Relaxed structures from a DFT study of the aqueous equilibrium [WO2(OH)2(H2O)2] + C4H6O5 ⇌ [WO(C4H4O5)(OH)2] + 3 H2O; ligand, in any protonation state: L-malate

They can include metastable forms and fragments. Learned potentials proposed many of the starting structures.

A dissolved species (4 C, 8 H, 9 O and 1 W atoms, singlet), relaxed in B3LYP-D4 in a continuum of water:
22
pbc="F F F"
W 1.507 0.593 -0.858
O -0.092 0.772 0.191
C -0.744 -0.301 0.832
C -2.251 -0.246 0.626
C -2.673 -0.389 -0.815
O -3.911 0.059 -1.032
O -1.986 -0.881 -1.691
C -0.082 -1.589 0.326
O -0.47 -2.709 0.619
O 0.975 -1.346 -0.41
H -0.546 -0.257 1.917
H -2.724 -1.068 1.189
H -2.653 0.689 1.04
O 3.182 -0.203 -1.252
O 2.012 2.405 -0.621
O 0.904 0.739 -2.455
O 2.427 0.403 1.328
H -4.159 -0.095 -1.964
H 3.624 -0.832 -0.657
H 2.338 2.73 0.236
H 3.364 0.639 1.425
H 1.956 0.887 2.027

A dissolved species (4 C, 8 H, 9 O and 1 W atoms, singlet), relaxed in B3LYP-D4 in a continuum of water:
22
pbc="F F F"
W -1.854 0.612 -1.401
O -1.086 -0.813 -0.302
C -0.58 -0.665 0.995
C 0.561 -1.632 1.29
C 1.825 -1.379 0.511
O 2.017 -0.428 -0.233
O 2.753 -2.3 0.738
C -0.241 0.803 1.191
O -0.637 1.623 0.362
O 0.417 1.118 2.273
H -1.379 -0.869 1.736
H 0.222 -2.659 1.09
H 0.818 -1.598 2.361
O -3.31 0.888 -0.491
O -1.638 2.362 -2.183
O -2.348 -0.329 -2.772
O 0.349 0.533 -2.17
H 0.548 2.085 2.339
H 0.68 1.393 -2.474
H -1.663 3.137 -1.6
H 3.561 -2.096 0.228
H 0.986 0.214 -1.487

A dissolved species (4 C, 6 H, 8 O and 1 W atoms, singlet), relaxed in B3LYP-D4 in a continuum of water:
19
pbc="F F F"
W -0.241 0.049 -1.884
O -0.365 1.445 -0.565
C 0.509 1.447 0.541
C -0.087 0.654 1.708
C -0.485 -0.744 1.328
O -0.821 -1.503 2.345
O -0.515 -1.169 0.17
C 1.825 0.825 0.047
O 2.886 0.921 0.641
O 1.656 0.157 -1.069
H 0.697 2.48 0.868
H 0.613 0.611 2.556
H -0.995 1.164 2.072
O -2.104 -0.263 -1.945
O 0.366 -1.649 -2.457
O -0.067 0.947 -3.33
H -1.098 -2.39 2.038
H -2.566 -0.696 -1.206
H 0.793 -2.283 -1.857

A dissolved species (4 C, 6 H, 8 O and 1 W atoms, singlet), relaxed in B3LYP-D4 in a continuum of water:
19
pbc="F F F"
W -0.886 -0.586 -1.887
O 1.086 -0.732 -0.705
C 0.887 -0.892 0.705
C 0.719 0.456 1.404
C -0.38 1.31 0.83
O -1.003 1.036 -0.198
O -0.688 2.427 1.449
C -0.367 -1.762 0.831
O -1.148 -1.726 -0.22
O -0.615 -2.398 1.839
H 1.738 -1.428 1.144
H 0.537 0.307 2.48
H 1.658 1.031 1.323
O -0.465 -1.846 -2.99
O -2.569 -0.289 -2.165
O 0.005 0.856 -2.759
H 1.793 -0.093 -0.907
H -0.167 2.568 2.261
H -0.137 1.761 -2.434

A dissolved species with 12 outer waters (4 C, 32 H, 21 O and 1 W atoms, singlet), relaxed in B3LYP-D4 in a continuum of water:
58
pbc="F F F"
W 2.032 0.315 -0.833
O 0.201 0.201 -0.169
C -0.518 -1.007 -0.053
C -1.952 -0.849 -0.542
C -2.027 -0.349 -1.967
O -3.061 0.445 -2.199
O -1.217 -0.659 -2.827
C 0.289 -2.08 -0.781
O -0.103 -3.241 -0.916
O 1.451 -1.666 -1.173
H -0.551 -1.319 1.005
H -2.456 -1.828 -0.501
H -2.502 -0.174 0.126
O 3.763 -0.412 -1.071
O 2.333 1.944 0.011
O 1.784 0.896 -2.434
O 2.476 -0.505 1.273
H -3.037 0.84 -3.147
H 4.033 -1.22 -0.566
H 2.335 2.125 1.013
H 3.052 -1.303 1.288
H 1.784 -0.592 1.981
O 2.263 2.502 2.541
H 2.796 1.866 3.043
H 1.326 2.314 2.801
O -2.925 1.578 -4.506
H -3.635 2.228 -4.621
H -2.087 2.11 -4.41
O -3.711 2.39 -0.252
H -4.279 2.022 0.443
H -3.624 1.674 -0.914
O 2.099 -4.374 0.791
H 1.533 -4.02 1.524
H 1.535 -4.273 0.004
O -0.119 4.026 -1.718
H -0.465 3.54 -0.929
H -0.525 4.905 -1.669
O -0.373 1.896 2.957
H -0.914 2.318 3.641
H -0.734 2.201 2.083
O 4.085 -2.564 0.589
H 3.41 -3.296 0.63
H 4.878 -2.887 1.042
O 0.374 -3.438 2.726
H -0.459 -3.642 2.242
H 0.375 -2.467 2.843
O -1.781 -4.144 1.103
H -1.307 -3.829 0.3
H -2.565 -3.577 1.164
O 0.631 -0.641 3.223
H 1.061 -0.61 4.091
H 0.16 0.224 3.14
O -1.054 2.56 0.419
H -2.022 2.486 0.234
H -0.663 1.702 0.135
O -0.583 2.849 -4.148
H -0.443 3.275 -3.264
H -0.367 3.535 -4.797

A dissolved species with 12 outer waters (4 C, 32 H, 21 O and 1 W atoms, singlet), relaxed in B3LYP-D4 in a continuum of water:
58
pbc="F F F"
W 1.587 -0.417 -0.032
O 0.217 0.057 1.239
C 0.257 -0.32 2.593
C -1.137 -0.716 3.09
C -1.847 -1.545 2.041
O -2.912 -0.947 1.54
O -1.452 -2.643 1.674
C 1.321 -1.415 2.717
O 1.583 -1.996 3.764
O 1.969 -1.613 1.605
H 0.622 0.52 3.209
H -1.036 -1.304 4.015
H -1.717 0.187 3.31
O 3.355 -0.856 -0.486
O 1.296 1.152 -1.029
O 0.768 -1.55 -1.051
O 2.721 1.051 1.43
H -3.327 -1.433 0.731
H 4.1 -0.757 0.175
H 1.376 2.059 -0.594
H 3.679 0.862 1.528
H 2.585 1.998 1.219
O 4.47 -2.155 3.531
H 3.501 -2.191 3.681
H 4.848 -1.926 4.394
O -4.016 -1.823 -0.597
H -3.264 -1.809 -1.238
H -4.499 -0.978 -0.767
O -1.031 -1.415 -4.8
H -1.148 -0.44 -4.877
H -0.083 -1.532 -4.561
O -5.144 0.71 -0.79
H -5.251 1.073 -1.683
H -4.371 1.185 -0.412
O 5.029 -0.385 1.527
H 4.881 -1.023 2.274
H 5.986 -0.251 1.459
O -0.869 3.227 1.722
H -1.561 2.704 1.243
H -1.285 4.079 1.918
O 1.559 -1.796 -3.815
H 1.356 -1.727 -2.862
H 2.158 -1.054 -3.991
O -2.734 1.69 0.374
H -2.697 0.845 0.864
H -2.232 1.515 -0.462
O -1.403 1.156 -1.955
H -1.6 0.188 -2.011
H -0.458 1.192 -1.698
O -1.811 -1.563 -2.178
H -0.96 -1.757 -1.737
H -1.615 -1.614 -3.149
O 1.489 3.303 0.431
H 0.608 3.361 0.894
H 1.688 4.186 0.087
O -1.446 1.357 -4.726
H -1.405 1.408 -3.741
H -0.697 1.886 -5.037

A dissolved species with 12 outer waters (4 C, 30 H, 20 O and 1 W atoms, singlet), relaxed in B3LYP-D4 in a continuum of water:
55
pbc="F F F"
W -1.051 1.727 -1.902
O -1.586 3.006 -0.547
C -0.729 3.257 0.544
C -1.032 2.302 1.703
C -0.921 0.861 1.287
O -1.012 -0.019 2.235
O -0.749 0.524 0.104
C 0.702 3.067 0.021
O 1.708 3.347 0.684
O 0.748 2.54 -1.153
H -0.848 4.295 0.888
H -0.36 2.486 2.553
H -2.059 2.476 2.062
O -2.644 0.788 -1.93
O 0.139 0.382 -2.461
O -1.21 2.672 -3.33
H -0.876 -0.979 1.857
H -3.064 0.181 -1.213
H 0.988 0.122 -1.956
O 1.51 4.687 3.162
H 1.867 4.052 3.8
H 1.553 4.216 2.302
O -0.525 -2.337 1.305
H -1.156 -3.044 1.575
H -0.55 -2.322 0.314
O 0.541 -1.329 -4.697
H 0.287 -0.635 -4.056
H 1.064 -1.942 -4.143
O 3.804 1.93 -0.68
H 4.524 1.742 -0.058
H 3.166 2.476 -0.173
O -3.104 -3.273 -0.777
H -2.206 -3.07 -1.121
H -2.94 -3.695 0.092
O 2.24 1.167 2.616
H 2.07 1.894 1.99
H 1.528 1.243 3.27
O 2.316 -0.328 -1.26
H 2.181 -0.683 -0.34
H 2.901 0.459 -1.132
O -3.787 -0.72 -0.209
H -3.461 -0.549 0.688
H -3.56 -1.674 -0.393
O -0.58 -2.334 -1.437
H -0.635 -1.408 -1.734
H 0.27 -2.653 -1.82
O 1.913 -2.708 -2.608
H 2.568 -3.413 -2.5
H 2.294 -1.91 -2.177
O 2.129 -1.256 1.272
H 2.109 -0.42 1.794
H 1.271 -1.694 1.435
O -2.454 -4.253 1.807
H -2.195 -5.18 1.935
H -3.098 -4.07 2.51

A dissolved species with 12 outer waters (4 C, 30 H, 20 O and 1 W atoms, singlet), relaxed in B3LYP-D4 in a continuum of water:
55
pbc="F F F"
W -0.864 1.016 -0.401
O -0.976 2.356 0.982
C 0.023 2.419 1.977
C -0.346 1.527 3.165
C -0.671 0.116 2.753
O -0.94 -0.704 3.722
O -0.691 -0.251 1.566
C 1.324 1.952 1.311
O 2.428 2.075 1.834
O 1.119 1.377 0.165
H 0.147 3.456 2.321
H 0.467 1.503 3.907
H -1.231 1.938 3.677
O -2.618 0.413 -0.305
O -0.077 -0.527 -1.101
O -0.944 2.038 -1.802
H -1.267 -1.615 3.357
H -2.952 -0.437 0.185
H 0.874 -0.863 -0.92
O 1.386 1.692 -3.511
H 0.573 1.789 -2.977
H 1.131 1.971 -4.404
O -3.587 -0.172 -2.962
H -4.335 -0.773 -2.828
H -3.282 0.041 -2.058
O 2.8 -0.678 -3.411
H 2.248 0.14 -3.479
H 2.418 -1.295 -4.053
O 4.045 0.125 0.648
H 4.443 -0.393 1.364
H 3.549 0.846 1.098
O -1.897 -2.865 2.764
H -1.314 -3.38 2.125
H -2.243 -3.505 3.405
O 2.177 -3.68 0.657
H 2.272 -2.914 0.041
H 2.636 -4.415 0.223
O -1.661 -2.821 -1.235
H -1.812 -3.142 -2.136
H -1.116 -2.007 -1.321
O -0.519 -4.16 0.921
H 0.454 -3.997 0.85
H -0.899 -3.773 0.101
O -3.419 -1.808 0.625
H -2.937 -2.312 -0.072
H -2.999 -2.106 1.462
O 1.559 4.909 -0.029
H 2.133 5.571 -0.441
H 0.74 4.914 -0.577
O -0.758 4.831 -1.562
H -1.518 5.129 -1.039
H -0.895 3.867 -1.672
O 2.32 -1.384 -0.837
H 2.583 -1.22 -1.78
H 2.919 -0.812 -0.289
